Relaxed structures: Pm-3m FeNi3(111) on R-3 ZnTiO3(0001)

1 cell of FeNi3(111) on 1 of ZnTiO3(0001), with [1-10] along [1-210]; the film is strained by +2.3% and +2.3% in the plane and −2.5% along its normal. The learned potential PET-MAD placed the film on the substrate, for up to three pairs of terminations. DFT then relaxed up to 6 Å on each side of the interface, with the rest of the substrate held and the rest of the film rigid, and the same atoms of each slab alone.

The interface (6 Fe, 18 Ni, 24 O, 8 Ti and 8 Zn atoms), relaxed in r2SCAN+rVV10:
64
Lattice="5.0694 0 0 -2.5347 4.3902 0 0 0 43.2" pbc="T T F"
Zn 2.531 4.39 7.294
O 3.213 0.046 7.525
O 0.966 1.579 7.527
O 3.417 2.761 7.526
Ti -0.003 2.925 8.351
Ti 2.533 1.462 8.838
O -0.863 1.6 9.704
O 1.575 2.839 9.707
O -0.716 4.333 9.706
Zn 2.534 4.388 10.567
Zn 0 2.926 11.285
O 3.517 0.088 12.127
O 0.852 1.301 12.127
O 3.235 3.002 12.127
Ti 2.535 1.463 12.943
Ti 0 0 13.504
O 1.682 0.163 14.319
O 4.087 1.375 14.319
O 1.835 2.852 14.319
Zn 0 2.927 15.152
Zn 2.535 1.463 15.902
O 0.7 1.538 16.735
O -1.553 3.015 16.735
O 0.852 4.227 16.735
Ti 0 0 17.55
Ti 0 2.927 18.111
O -0.7 1.389 18.927
O 1.682 3.09 18.927
O -0.982 4.302 18.927
Zn 2.532 1.464 19.74
Zn 5.059 0.008 20.502
O 3.216 0.077 21.331
O 0.959 1.568 21.323
O 3.401 2.818 21.344
Ti 0.019 2.918 22.23
Ti 2.559 1.48 22.633
O -0.864 1.632 23.459
O 1.565 2.816 23.476
O 1.9 0.02 23.64
Zn 2.518 4.371 24.076
Fe 1.863 0.452 25.88
Ni 0.581 2.675 26.043
Ni 3.059 2.706 26.1
Ni 4.331 0.517 26.215
Ni 3.034 1.248 28.049
Ni 0.563 1.253 28.035
Fe 1.794 3.424 28.034
Ni -0.725 3.451 27.994
Fe -0.748 1.98 30.009
Ni 1.782 1.98 30.043
Ni -2.012 4.175 30.02
Ni 0.513 4.173 30.025
Fe 1.785 0.516 32.022
Ni 4.32 0.516 32.022
Ni 0.518 2.711 32.022
Ni 3.052 2.711 32.022
Ni 0.518 1.248 33.994
Ni 3.052 1.248 33.994
Ni -0.75 3.443 33.994
Fe 1.785 3.443 33.994
Fe -0.75 1.979 35.967
Ni 1.785 1.979 35.967
Ni -2.017 4.174 35.967
Ni 0.518 4.174 35.967

The strained slab of Pm-3m FeNi3(111) alone (6 Fe and 18 Ni atoms), relaxed in r2SCAN+rVV10:
24
Lattice="5.0694 0 0 -2.5347 4.3902 0 0 0 23.04" pbc="T T F"
Fe 1.773 0.509 6.555
Ni 4.308 0.498 6.572
Ni 0.515 2.709 6.572
Ni 3.03 2.71 6.571
Ni 0.507 1.24 8.527
Ni 3.038 1.24 8.526
Ni -0.763 3.438 8.526
Fe 1.772 3.436 8.489
Fe -0.77 1.977 10.516
Ni 1.765 1.978 10.513
Ni -2.038 4.172 10.513
Ni 0.499 4.172 10.514
Fe 1.768 0.512 12.506
Ni 4.302 0.512 12.506
Ni 0.5 2.707 12.506
Ni 3.035 2.707 12.506
Ni 0.5 1.244 14.479
Ni 3.035 1.244 14.479
Ni -0.767 3.439 14.479
Fe 1.768 3.439 14.479
Fe -0.767 1.976 16.451
Ni 1.768 1.976 16.451
Ni -2.034 4.171 16.451
Ni 0.5 4.171 16.451
